Relaxed surfaces of ZnCr2O4 (Fd-3m)

Miller indices refer to the conventional cell with roughly a = 8.3 Å. A slab's termination, or an adsorbate's site, needn't be the most stable one. Unless it was free, the lattice is the bulk crystal's, which may come from another functional.

A (221) slab (32 Cr, 64 O and 16 Zn atoms, net moment 1.7 μB), relaxed in r2SCAN with the first 46 atoms held:
112
Lattice="5.8703 0 0 0 17.6922 0 0 0 26.2416" pbc="T T F"
Cr 4.403 12.319 10.936
O 2.943 7.755 11.033
Cr 1.468 12.311 10.959
O 5.863 7.946 11.099
Zn 0 4.453 11.293
Cr 5.858 1.014 11.639
Cr 0.012 9.86 11.639
O 1.594 14.191 11.599
O 4.277 14.186 11.613
O 1.594 5.53 11.68
O 4.277 5.535 11.666
Zn 0 15.268 11.986
O 5.863 11.775 12.179
O 2.943 11.965 12.246
Cr 1.468 7.409 12.32
Cr 4.403 7.401 12.343
O 0.008 2.845 12.417
O 2.928 3.036 12.484
Zn 2.935 17.236 12.678
Cr 2.947 4.95 13.024
O 1.342 9.276 12.998
O 4.529 9.281 12.983
Cr 2.923 13.797 13.024
O 1.342 0.625 13.05
O 4.529 0.62 13.064
Zn 2.935 10.358 13.37
O 2.928 6.865 13.564
O 0.008 7.055 13.631
Cr 1.468 2.492 13.727
Cr 4.403 2.499 13.705
O 2.943 15.628 13.801
O 5.863 15.818 13.868
Zn 0 12.326 14.062
Cr 0.012 0.04 14.408
O 1.594 4.371 14.368
O 4.277 4.366 14.382
Cr 5.858 8.887 14.408
O 1.594 13.402 14.449
O 4.277 13.407 14.435
Zn 0 5.448 14.754
O 5.863 1.955 14.948
O 2.943 2.145 15.015
Cr 1.468 15.282 15.089
Cr 4.403 15.274 15.112
O 0.008 10.718 15.186
O 2.928 10.908 15.253
Zn 2.967 1.624 7.576
O 1.406 2.682 7.57
O 4.539 2.677 7.591
O 5.815 9.034 8.158
O 5.868 0.043 8.365
Cr 1.481 4.367 8.42
Cr 4.426 4.363 8.387
O 2.933 17.658 8.371
Cr 0.043 1.898 8.764
O 1.514 6.201 8.872
O 4.298 6.163 8.864
Cr 5.851 10.561 8.943
Zn 0.016 14.327 8.963
O 4.333 15.304 9.037
Zn 5.836 7.357 9.095
O 1.575 15.347 9.08
O 0.032 3.807 9.455
Cr 1.486 17.173 9.505
Cr 4.413 17.181 9.514
O 2.934 4.08 9.576
O 0.013 12.546 9.595
O 2.923 12.845 9.786
O 1.334 1.373 10.214
O 4.557 1.403 10.196
Cr 2.905 5.957 10.205
Zn 2.937 9.422 10.209
Cr 2.956 14.759 10.187
O 1.355 10.422 10.272
O 4.515 10.427 10.302
Zn 2.942 2.339 10.667
O 2.95 16.679 10.796
O 0.017 16.881 10.872
Zn 2.935 7.476 15.396
O 4.5 17.162 15.736
Cr 2.918 3.957 15.755
O 1.337 8.497 15.816
O 4.526 8.493 15.832
Cr 2.964 12.854 15.782
O 1.371 17.162 15.756
Zn 2.938 0.567 16.268
O 2.926 14.714 16.276
O 0.011 15.028 16.446
O 2.952 5.81 16.487
Cr 1.439 10.333 16.502
Cr 4.431 10.357 16.49
O 5.867 5.964 16.677
Zn 5.862 2.428 16.869
O 4.33 12.267 17.15
Zn 0.011 13.294 17.069
Cr 5.859 17.047 17.077
O 1.548 3.604 17.179
O 4.308 3.612 17.169
O 1.58 12.251 17.179
Cr 0.013 7.903 17.253
O 5.857 9.816 17.676
Cr 1.578 5.526 17.804
Cr 4.293 5.51 17.835
O 2.939 10 17.84
O 5.858 0.848 17.915
O 2.927 1.203 18.05
Cr 2.939 2.913 18.3
O 1.375 7.275 18.482
O 4.53 7.26 18.488
Cr 2.856 11.783 18.497
Zn 2.956 8.223 18.556
O 2.92 4.844 18.992

A (210) slab (24 Cr, 48 O and 12 Zn atoms, net moment 1.7 μB), relaxed in r2SCAN with the first 31 atoms held:
84
Lattice="8.3019 0 0 4.1509 9.3203 0 0 0 25.0945" pbc="T T F"
O 10.472 9.231 10.422
O 4.235 4.747 10.521
Zn 7.264 7.963 10.857
O 8.386 1.858 11.192
Cr 2.067 1.903 11.329
Cr 4.159 6.57 11.314
O 10.472 6.694 11.291
O 4.057 1.959 11.441
O 6.143 6.434 11.361
Zn 9.34 5.17 11.786
O 4.057 8.381 12.13
O 6.143 3.907 12.211
Cr 10.369 8.438 12.243
O 2.17 3.647 12.28
Cr 4.159 3.77 12.258
O 8.386 8.483 12.38
Zn 7.264 2.378 12.715
O 4.235 5.594 13.05
O 2.17 1.11 13.149
O 6.143 0.85 13.219
Cr 4.159 0.986 13.172
Cr 6.218 5.638 13.187
O 8.207 5.695 13.299
Zn 5.189 8.906 13.644
O 4.057 2.797 13.989
Cr 2.067 2.854 14.101
O 6.321 7.382 14.139
Cr 8.31 7.506 14.116
O 10.294 7.642 14.069
O 8.386 2.898 14.238
Zn 3.113 6.114 14.573
O 4.355 3.804 7.44
O 10.176 8.211 7.552
O 6.343 8.607 7.556
Cr 8.266 8.39 7.72
Zn 7.157 0.214 7.757
Cr 6.042 3.807 7.799
O 8.078 3.8 7.755
Zn 5.44 7.177 8.339
O 4.045 0.878 8.402
Cr 2.164 0.938 8.574
O 8.45 1.052 8.646
O 6.322 5.535 8.587
Cr 8.359 5.529 8.579
O 10.245 5.677 8.631
Zn 3.141 4.215 8.854
O 8.357 7.384 9.329
Cr 8.323 2.881 9.427
Cr 10.346 7.384 9.421
O 2.017 2.684 9.484
O 6.32 2.916 9.476
O 4.037 7.565 9.558
Zn 5.122 1.412 9.917
O 1.988 0.162 10.33
O 8.176 4.614 10.323
Cr 8.293 0.054 10.444
Cr 6.206 4.69 10.415
O 4.237 0.015 14.9
Cr 6.206 0.056 15.033
O 6.312 4.873 15.018
O 8.178 0.118 15.115
O 10.302 4.595 15.088
Cr 8.283 4.706 15.063
Zn 5.234 3.314 15.458
O 2.017 2.085 15.945
O 8.204 6.547 15.878
O 6.34 1.81 15.954
Cr 8.334 1.947 16.029
Cr 6.211 6.661 16.047
O 4.209 6.66 16.079
Zn 3.156 0.553 16.594
O 8.471 3.751 16.742
Cr 2.08 3.835 16.844
O 6.09 8.415 16.795
Cr 4.239 8.59 16.806
O 4.05 3.764 16.932
O 10.493 8.526 16.86
Zn 9.584 6.863 17.128
Cr 4.218 5.429 17.5
Cr 6.079 0.945 17.646
O 8.125 0.922 17.662
O 5.833 5.869 17.837
O 10.648 5.51 17.874
O 4.382 0.948 17.982
